Relaxed structures: I4/mmm In(101) on R-3m PdCoO2(0001)

3 cells of In(101) on 4 of PdCoO2(0001), with [13-1] along [1-210]; the film is strained by −1.6% and −2.2% in the plane and +3.3% along its normal. The learned potential PET-MAD placed the film on the substrate, for up to three pairs of terminations. DFT then relaxed up to 6 Å on each side of the interface, with the rest of the substrate held and the rest of the film rigid, and the same atoms of each slab alone.

The interface (Co8In15O16Pd8), relaxed in r2SCAN+rVV10:
47
Lattice="5.634 0 0 -2.817 4.8792 0 0 0 38.4" pbc="T T F"
O 1.409 0.821 7.593
O 4.226 0.821 7.593
O 0.001 3.26 7.593
O 2.818 3.26 7.593
Co 0 1.634 8.46
Co 2.817 1.634 8.46
Co -1.409 4.073 8.46
Co 1.409 4.073 8.46
O 0.002 0.007 9.446
O 2.819 0.007 9.446
O -1.407 2.447 9.446
O 1.41 2.447 9.446
Pd 0.003 0.003 11.41
Pd 2.82 0.003 11.41
Pd -1.406 2.442 11.41
Pd 1.411 2.442 11.41
O 2.82 0 13.401
O -1.406 2.441 13.4
O 1.413 2.44 13.4
O -2.814 4.878 13.4
Co 1.412 0.813 14.362
Co 4.228 0.814 14.361
Co 0.003 3.253 14.361
Co 2.821 3.253 14.364
O 0.003 1.627 15.306
O 2.821 1.624 15.322
O -1.403 4.067 15.322
O 1.41 4.067 15.319
Pd 0.001 1.63 17.409
Pd 1.406 4.061 17.446
Pd 2.824 1.624 17.454
Pd -1.415 4.071 17.454
In 2.816 3.256 19.567
In 0.005 4.878 19.565
In 0.011 1.634 19.923
In 2.801 3.225 22.541
In -0.01 4.849 22.541
In -0.006 1.608 22.792
In 4.8 0.228 25.433
In 1.983 1.855 25.433
In -0.834 3.481 25.433
In 1.057 0.203 28.174
In 3.874 1.829 28.174
In 1.057 3.456 28.174
In 2.947 0.196 30.937
In 0.13 1.822 30.937
In 2.947 3.448 30.937

The strained slab of I4/mmm In(101) alone (In15), relaxed in r2SCAN+rVV10:
15
Lattice="5.634 0 0 -2.817 4.8792 0 0 0 24" pbc="T T F"
In 0.976 0.082 6.356
In 3.792 1.709 6.356
In 0.975 3.335 6.354
In 2.847 0.059 9.174
In 0.03 1.686 9.173
In 2.847 3.312 9.174
In 4.737 0.11 11.987
In 1.92 1.736 11.987
In -0.897 3.362 11.987
In 0.994 0.084 14.728
In 3.811 1.71 14.728
In 0.993 3.337 14.728
In 2.884 0.077 17.491
In 0.067 1.703 17.491
In 2.884 3.33 17.491

The interface (Co8In15O16Pd8), relaxed in r2SCAN+rVV10:
47
Lattice="5.634 0 0 -2.817 4.8792 0 0 0 38.4" pbc="T T F"
Pd 0.01 0.014 7.624
Pd 2.827 0.014 7.624
Pd -1.399 2.454 7.624
Pd 1.418 2.454 7.624
O 2.815 0.003 9.688
O 5.632 0.003 9.688
O 1.406 2.442 9.688
O 4.223 2.442 9.688
Co 1.405 0.815 10.627
Co 4.223 0.815 10.627
Co -0.003 3.255 10.627
Co 2.814 3.255 10.627
O -0.002 1.629 11.582
O 2.815 1.629 11.582
O -1.411 4.068 11.582
O 1.406 4.068 11.582
Pd -0.003 1.625 13.573
Pd 2.814 1.623 13.572
Pd -1.41 4.066 13.572
Pd 1.405 4.066 13.572
O -0.005 1.622 15.57
O 2.812 1.618 15.567
O -1.41 4.065 15.567
O 1.402 4.065 15.567
Co 1.407 2.438 16.519
Co 4.217 2.438 16.517
Co -0.004 4.875 16.509
Co 2.813 4.873 16.521
O 1.392 0.82 17.535
O 4.235 0.821 17.535
O -0.006 3.226 17.533
O 2.812 3.251 17.499
In -0.035 1.685 19.387
In 2.771 0.071 19.463
In 2.779 3.299 19.728
In 0.025 2.68 22.549
In 2.842 1.061 22.604
In 2.845 4.338 22.675
In -0.705 1.278 25.415
In 2.112 2.904 25.415
In -0.705 4.53 25.415
In 1.186 1.252 28.156
In -1.631 2.878 28.156
In 1.186 4.505 28.156
In 3.076 1.245 30.918
In 0.259 2.871 30.918
In -2.558 4.498 30.918
